Relaxed structures: Pnma NiGe(011) on R-3m MgB9N(10-11)

2 cells of NiGe(011) on 2 of MgB9N(10-11), with [100] along [1-210]; the film is strained by +3.0% and +1.8% in the plane and −2.3% along its normal. The learned potential PET-MAD placed the film on the substrate, for up to three pairs of terminations. DFT then relaxed up to 6 Å on each side of the interface, with the rest of the substrate held and the rest of the film rigid, and the same atoms of each slab alone.

The interface (144 B, 32 Ge, 16 Mg, 16 N and 32 Ni atoms), relaxed in r2SCAN+rVV10:
240
Lattice="5.4759 0 0 0 13.6793 0 0 0 43.2" pbc="T T F"
B 0 3.509 7.341
B 2.738 10.348 7.341
B 1.938 5.949 7.444
B 3.539 5.95 7.444
B 0.801 12.79 7.444
B 4.676 12.789 7.444
B 5.473 0.468 7.489
B 2.735 7.307 7.489
N 2.739 2.497 7.589
N 0.001 9.336 7.589
Mg 2.743 0.503 7.81
Mg 0.005 7.343 7.81
B 0.905 4.779 8.014
B 4.576 4.781 8.01
B 1.838 11.621 8.01
B 3.643 11.619 8.014
B 0.001 2.02 8.122
B 1.503 3.036 8.074
B 3.973 3.034 8.077
B 2.739 8.86 8.122
B 1.235 9.874 8.077
B 4.241 9.876 8.074
B 0.001 5.128 9.537
B 2.739 11.968 9.537
B 1.454 4.06 9.598
B 4.024 4.062 9.598
B 1.286 10.902 9.598
B 4.191 10.9 9.598
B 0.882 2.346 9.664
B 4.595 2.346 9.665
B 1.857 9.186 9.665
B 3.62 9.186 9.664
Mg 2.738 6.588 9.84
Mg 0 13.428 9.84
N 2.739 4.525 10.237
N 0.001 11.364 10.237
B 0 6.608 10.33
B 2.738 13.448 10.33
B 1.866 1.265 10.498
B 3.609 1.268 10.5
B 0.001 3.638 10.535
B 0.871 8.107 10.5
B 4.604 8.105 10.498
B 2.739 10.478 10.535
B 2.738 4.572 11.738
B 0 11.412 11.738
B 1.867 0.094 11.796
B 3.609 0.094 11.796
B 0.871 6.933 11.796
B 4.604 6.933 11.796
B 2.738 1.615 11.951
B 0 8.454 11.951
N 0 3.639 12.061
N 2.738 10.479 12.061
Mg 0 1.61 12.543
Mg 2.738 8.45 12.543
B 1.853 5.843 12.637
B 3.623 5.843 12.637
B 0.885 12.683 12.637
B 4.591 12.683 12.637
B 1.283 4.141 12.704
B 4.193 4.141 12.704
B 1.455 10.981 12.704
B 4.021 10.981 12.704
B 2.738 3.097 12.764
B 0 9.937 12.764
B 2.738 6.198 14.129
B 0 13.037 14.129
B 1.283 5.154 14.189
B 4.193 5.154 14.189
B 1.455 11.994 14.189
B 4.021 11.994 14.189
Mg 2.738 0.846 14.35
B 1.853 3.452 14.256
B 3.623 3.452 14.256
Mg 0 7.685 14.35
B 0.885 10.291 14.256
B 4.591 10.291 14.256
N 0 5.656 14.832
N 2.738 12.496 14.832
B 0 0.841 14.941
B 2.738 7.68 14.941
B 0.871 2.362 15.097
B 4.604 2.362 15.097
B 1.867 9.202 15.097
B 3.609 9.202 15.097
B 2.738 4.723 15.155
B 0 11.563 15.155
B 0.871 1.19 16.41
B 4.604 1.19 16.41
B 0 5.668 16.352
B 1.867 8.029 16.41
B 3.609 8.029 16.41
B 2.738 12.508 16.352
B 0 2.711 16.565
B 2.738 9.55 16.565
N 2.738 4.735 16.675
N 0 11.575 16.675
Mg 2.738 2.706 17.157
Mg 0 9.546 17.157
B 1.853 0.1 17.251
B 3.623 0.1 17.251
B 1.455 5.237 17.317
B 4.021 5.237 17.317
B 0.885 6.939 17.251
B 4.591 6.939 17.251
B 1.283 12.077 17.317
B 4.193 12.077 17.317
B 0 4.193 17.378
B 2.738 11.033 17.378
B 2.738 0.454 18.743
B 0 7.294 18.743
B 1.455 6.25 18.803
B 4.021 6.25 18.803
B 1.283 13.09 18.803
B 4.193 13.09 18.803
B 0.885 4.548 18.87
B 4.591 4.548 18.87
B 1.853 11.387 18.87
B 3.623 11.387 18.87
Mg 0 1.942 18.963
Mg 2.738 8.781 18.963
N 2.738 6.752 19.445
N 0 13.592 19.445
B 2.738 1.937 19.555
B 0 8.776 19.555
B 1.867 3.458 19.711
B 3.609 3.458 19.711
B 0.871 10.298 19.711
B 4.604 10.298 19.711
B 0 5.819 19.769
B 2.738 12.659 19.769
B 1.853 2.291 21.002
B 3.592 2.279 21.013
B 2.763 6.76 20.976
B 0.885 9.129 21.031
B 4.627 9.117 21.043
B 5.46 13.595 20.959
B 2.745 3.812 21.154
B 5.475 10.643 21.192
N 0.023 5.833 21.288
N 2.726 12.676 21.285
Mg 0.005 3.788 21.703
Mg 2.761 10.63 21.739
B 0.85 1.206 21.82
B 4.566 1.189 21.847
B 1.302 6.329 21.931
B 1.878 8.042 21.89
B 3.657 8.024 21.898
B 1.449 13.187 21.908
B 3.999 13.181 21.939
B 2.778 5.28 21.994
B 4.225 6.318 21.954
B 5.458 12.128 22.007
B 1.434 0.552 23.344
B 5.448 1.54 23.323
B 3.984 0.544 23.441
Mg 2.767 3.129 23.411
B 1.282 7.335 23.421
B 2.767 8.342 23.418
B 1.862 5.627 23.472
B 3.669 5.613 23.54
B 4.249 7.308 23.478
B 0.887 12.53 23.487
B 4.556 12.517 23.512
Mg 5.402 9.849 23.789
N 2.675 1.12 23.959
B 5.4 3.042 24.003
B 0.8 4.42 24.125
N 0.036 7.792 24.107
B 2.771 9.904 24.125
B 1.917 11.329 24.155
B 3.607 11.325 24.181
B 4.529 4.366 24.316
B 5.475 0.113 24.375
B 2.774 6.86 24.391
Ge 2.143 1.732 25.717
Ge 1.257 5.524 25.808
Ge 1.966 8.905 25.897
Ge 1.228 12.368 25.906
Ni 0.365 3.378 26.078
Ni 3.042 10.917 26.145
Ni 0.147 7.554 26.163
Ni 3.051 3.958 26.285
Ni 0.21 0.616 26.422
Ni 2.932 6.875 26.543
Ni 0.271 10.34 26.834
Ni 2.944 0.035 27.031
Ge 4.157 2.105 27.35
Ge 4.61 5.401 27.33
Ge 4.09 8.837 27.425
Ge 4.582 12.248 27.466
Ge 1.867 3.682 28.348
Ge 1.237 7.114 28.416
Ge 1.963 10.521 28.471
Ge 1.249 0.246 28.586
Ni 2.968 5.689 29.156
Ni 0.219 2.277 29.266
Ni 0.206 9.112 29.266
Ni 3.019 12.513 29.315
Ni 2.976 1.7 29.474
Ni 0.246 5.118 29.502
Ni 2.947 8.512 29.511
Ni 0.25 11.897 29.545
Ge 4.647 0.262 30.336
Ge 4.02 3.7 30.288
Ge 4.629 7.088 30.31
Ge 4.025 10.506 30.34
Ge 1.297 1.907 31.32
Ge 1.913 5.327 31.321
Ge 1.297 8.747 31.32
Ge 1.913 12.166 31.321
Ni 2.97 0.48 32.112
Ni 0.241 3.9 32.111
Ni 2.97 7.32 32.112
Ni 0.241 10.739 32.111
Ni 2.921 3.337 32.428
Ni 0.291 6.756 32.427
Ni 2.921 10.177 32.428
Ni 0.291 13.596 32.427
Ge 4.641 1.913 33.098
Ge 4.045 5.334 33.097
Ge 4.641 8.753 33.098
Ge 4.045 12.174 33.097
Ge 1.919 0.005 34.288
Ge 1.294 3.427 34.289
Ge 1.919 6.845 34.288
Ge 1.294 10.267 34.289
Ni 3.06 2.018 34.866
Ni 0.152 5.439 34.866
Ni 3.06 8.858 34.866
Ni 0.152 12.278 34.866
Ni 0.189 1.364 35.105
Ni 3.026 4.783 35.105
Ni 0.189 8.204 35.105
Ni 3.026 11.622 35.105
Ge 4.708 3.395 35.906
Ge 3.982 6.815 35.905
Ge 4.708 10.235 35.906
Ge 3.982 13.655 35.905

The strained slab of Pnma NiGe(011) alone (32 Ge and 32 Ni atoms), relaxed in r2SCAN+rVV10:
64
Lattice="5.4759 0 0 0 13.6793 0 0 0 24" pbc="T T F"
Ge 1.99 2.201 6.853
Ge 1.289 5.621 6.853
Ge 1.99 9.041 6.853
Ge 1.289 12.46 6.853
Ni 0.333 0.808 7.744
Ni 2.946 4.228 7.744
Ni 0.333 7.648 7.744
Ni 2.945 11.068 7.744
Ni 2.925 0.133 7.963
Ni 0.353 3.553 7.963
Ni 2.925 6.973 7.963
Ni 0.353 10.392 7.963
Ge 4.052 2.156 8.502
Ge 4.702 5.576 8.501
Ge 4.052 8.995 8.502
Ge 4.702 12.415 8.501
Ge 1.35 0.244 9.724
Ge 1.928 3.663 9.724
Ge 1.35 7.083 9.724
Ge 1.928 10.503 9.724
Ni 0.22 2.239 10.395
Ni 3.058 5.659 10.395
Ni 0.219 9.079 10.395
Ni 3.058 12.498 10.395
Ni 3.01 1.685 10.697
Ni 0.268 5.104 10.697
Ni 3.01 8.524 10.697
Ni 0.268 11.944 10.697
Ge 4.676 0.253 11.501
Ge 4.078 3.672 11.501
Ge 4.676 7.092 11.501
Ge 4.078 10.512 11.501
Ge 1.331 1.907 12.494
Ge 1.946 5.327 12.494
Ge 1.331 8.747 12.494
Ge 1.946 12.166 12.494
Ni 3.004 0.48 13.285
Ni 0.275 3.899 13.284
Ni 3.004 7.32 13.285
Ni 0.275 10.739 13.284
Ni 2.955 3.337 13.602
Ni 0.325 6.756 13.601
Ni 2.955 10.177 13.602
Ni 0.325 13.596 13.601
Ge 4.675 1.913 14.271
Ge 4.079 5.334 14.271
Ge 4.675 8.753 14.271
Ge 4.079 12.173 14.271
Ge 1.952 0.005 15.461
Ge 1.328 3.427 15.463
Ge 1.952 6.845 15.461
Ge 1.328 10.267 15.463
Ni 3.094 2.018 16.04
Ni 0.186 5.439 16.04
Ni 3.094 8.858 16.04
Ni 0.186 12.278 16.04
Ni 0.222 1.364 16.278
Ni 3.06 4.783 16.278
Ni 0.222 8.204 16.278
Ni 3.06 11.622 16.278
Ge 4.741 3.395 17.079
Ge 4.015 6.815 17.078
Ge 4.741 10.234 17.079
Ge 4.015 13.655 17.078

The interface (144 B, 32 Ge, 16 Mg, 16 N and 32 Ni atoms), relaxed in r2SCAN+rVV10:
240
Lattice="5.4759 0 0 0 13.6793 0 0 0 43.2" pbc="T T F"
B 1.347 2.937 7.346
B 4.13 2.938 7.346
B 2.741 3.965 7.291
B 1.391 9.778 7.346
B 4.085 9.777 7.346
B 0.004 10.804 7.291
B 1.91 1.236 7.393
B 3.565 1.236 7.391
B 0.827 8.076 7.391
B 4.648 8.076 7.393
Mg 5.465 5.531 7.539
Mg 2.728 12.371 7.539
N 0.002 3.392 7.832
N 2.74 10.232 7.832
B 2.738 5.515 7.899
B 0 12.354 7.899
B 0.849 0.159 8.066
B 4.624 0.156 8.066
B 1.886 6.996 8.066
B 3.587 6.999 8.066
B 2.738 2.495 8.285
B 0 9.335 8.285
B 0.001 3.464 9.372
B 1.875 5.846 9.412
B 3.603 5.848 9.413
B 2.739 10.303 9.372
B 0.865 12.687 9.413
B 4.613 12.686 9.412
B 0 0.511 9.566
B 2.738 7.351 9.566
N 2.739 2.559 9.782
N 0.001 9.398 9.782
Mg 2.738 0.518 10.116
Mg 0 7.358 10.116
B 0.885 4.764 10.255
B 4.592 4.764 10.254
B 1.854 11.603 10.254
B 3.623 11.603 10.255
B 0.001 1.99 10.394
B 1.454 3.056 10.364
B 4.023 3.057 10.364
B 2.739 8.829 10.394
B 1.285 9.897 10.364
B 4.192 9.896 10.364
B 1.455 4.058 11.814
B 4.021 4.058 11.814
B 0 5.102 11.753
B 1.283 10.898 11.814
B 4.193 10.898 11.814
B 2.738 11.941 11.753
B 0.885 2.356 11.88
B 4.591 2.356 11.88
B 1.853 9.195 11.88
B 3.623 9.195 11.88
Mg 2.738 6.589 11.974
Mg 0 13.429 11.974
N 2.738 4.56 12.456
N 0 11.4 12.456
B 0 6.584 12.566
B 2.738 13.424 12.566
B 1.867 1.266 12.721
B 3.609 1.266 12.721
B 0.871 8.106 12.721
B 4.604 8.106 12.721
B 0 3.627 12.779
B 2.738 10.467 12.779
B 1.867 0.094 14.034
B 3.609 0.094 14.034
B 2.738 4.572 13.976
B 0.871 6.933 14.034
B 4.604 6.933 14.034
B 0 11.412 13.976
B 2.738 1.615 14.19
B 0 8.454 14.19
N 0 3.639 14.3
N 2.738 10.479 14.3
Mg 0 1.61 14.782
Mg 2.738 8.45 14.782
B 1.283 4.141 14.942
B 4.193 4.141 14.942
B 1.853 5.843 14.875
B 3.623 5.843 14.875
B 1.455 10.981 14.942
B 4.021 10.981 14.942
B 0.885 12.683 14.875
B 4.591 12.683 14.875
B 2.738 3.097 15.002
B 0 9.937 15.002
B 1.283 5.154 16.428
B 4.193 5.154 16.428
B 2.738 6.198 16.367
B 1.455 11.994 16.428
B 4.021 11.994 16.428
B 0 13.037 16.367
B 1.853 3.452 16.494
B 3.623 3.452 16.494
B 0.885 10.291 16.494
B 4.591 10.291 16.494
Mg 2.738 0.846 16.588
Mg 0 7.685 16.588
N 0 5.656 17.07
N 2.738 12.496 17.07
B 0 0.841 17.18
B 2.738 7.68 17.18
B 0.871 2.362 17.335
B 4.604 2.362 17.335
B 1.867 9.202 17.335
B 3.609 9.202 17.335
B 2.738 4.723 17.393
B 0 11.563 17.393
B 0.871 1.19 18.648
B 4.604 1.19 18.648
B 0 5.668 18.59
B 1.867 8.029 18.648
B 3.609 8.029 18.648
B 2.738 12.508 18.59
B 0 2.711 18.804
B 2.738 9.55 18.804
N 2.738 4.735 18.913
N 0 11.575 18.913
Mg 2.738 2.706 19.395
Mg 0 9.546 19.395
B 1.853 0.1 19.489
B 3.623 0.1 19.489
B 0.885 6.939 19.489
B 4.591 6.939 19.489
B 0 4.193 19.616
B 1.455 5.237 19.556
B 4.021 5.237 19.556
B 2.738 11.033 19.616
B 1.283 12.077 19.556
B 4.193 12.077 19.556
B 2.73 0.453 20.993
B 1.454 6.255 21.032
B 4.018 6.257 21.038
B 0 7.29 20.967
B 1.286 13.088 21.045
B 0.885 4.555 21.114
B 4.585 4.552 21.112
B 1.848 11.383 21.101
B 3.618 11.375 21.116
B 4.188 13.09 21.053
Mg 5.474 1.951 21.182
Mg 2.731 8.812 21.218
N 2.73 6.751 21.695
N 0.004 13.615 21.662
B 2.703 1.953 21.784
B 0.023 8.748 21.777
B 0.877 10.262 21.896
B 4.595 10.253 21.931
B 1.858 3.473 21.978
B 3.6 3.457 21.959
B 0.011 5.844 21.982
B 2.733 12.637 22.045
B 2.765 6.778 23.201
B 0.908 9.127 23.244
B 0.03 13.644 23.179
B 1.875 2.298 23.314
B 3.581 2.264 23.254
B 4.658 9.11 23.277
B 0.025 10.646 23.33
B 2.767 3.792 23.483
N 0.032 5.908 23.492
N 2.742 12.657 23.608
Mg 5.449 3.808 23.725
B 4.565 1.16 24.031
B 4.202 6.345 24.042
B 0.006 12.148 23.988
B 0.904 1.192 24.142
B 4.062 13.172 24.129
B 2.79 5.315 24.229
B 1.331 6.376 24.193
B 3.629 8.03 24.15
B 1.901 8.078 24.165
Mg 2.683 10.572 24.192
B 1.443 13.198 24.173
Ge 4.999 8.893 25.714
Ge 5.172 1.901 25.881
Ni 3.792 6.738 25.971
Ge 0.303 12.183 25.965
Ge 0.47 5.479 26.083
Ni 1.319 7.559 26.174
Ni 1.454 0.539 26.39
Ni 4.179 4.017 26.399
Ni 4.037 10.794 26.724
Ni 4.091 13.639 26.694
Ni 1.289 3.42 26.864
Ni 1.314 10.223 26.879
Ge 3.039 2.012 27.448
Ge 2.625 5.352 27.536
Ge 2.985 8.677 27.474
Ge 2.401 12.254 27.507
Ge 0.304 0.222 28.524
Ge 0.309 7.074 28.487
Ge 5.139 3.65 28.605
Ge 5.213 10.437 28.699
Ni 1.403 2.223 29.337
Ni 1.446 9.03 29.346
Ni 4.087 12.445 29.322
Ni 4.112 5.655 29.407
Ni 4.13 1.655 29.609
Ni 1.377 5.066 29.605
Ni 4.135 8.439 29.625
Ni 1.388 11.901 29.662
Ge 2.459 0.222 30.422
Ge 3.045 3.634 30.442
Ge 2.426 7.049 30.421
Ge 3.067 10.45 30.441
Ge 0.329 1.858 31.431
Ge 5.19 5.278 31.43
Ge 0.329 8.697 31.431
Ge 5.19 12.117 31.43
Ni 4.134 0.431 32.221
Ni 1.387 3.851 32.222
Ni 4.134 7.27 32.221
Ni 1.387 10.691 32.222
Ni 4.184 3.287 32.537
Ni 1.338 6.708 32.538
Ni 4.184 10.127 32.537
Ni 1.338 13.547 32.538
Ge 2.462 1.865 33.207
Ge 3.058 5.284 33.208
Ge 2.462 8.704 33.207
Ge 3.058 12.123 33.208
Ge 0.335 3.376 34.398
Ge 5.187 6.798 34.4
Ge 0.335 10.216 34.398
Ge 5.187 13.637 34.4
Ni 4.045 1.97 34.976
Ni 1.477 5.389 34.976
Ni 4.045 8.809 34.976
Ni 1.477 12.229 34.976
Ni 1.443 1.314 35.215
Ni 4.081 4.735 35.215
Ni 1.443 8.153 35.215
Ni 4.081 11.574 35.215
Ge 2.398 3.346 36.015
Ge 3.124 6.766 36.016
Ge 2.398 10.186 36.015
Ge 3.124 13.605 36.016
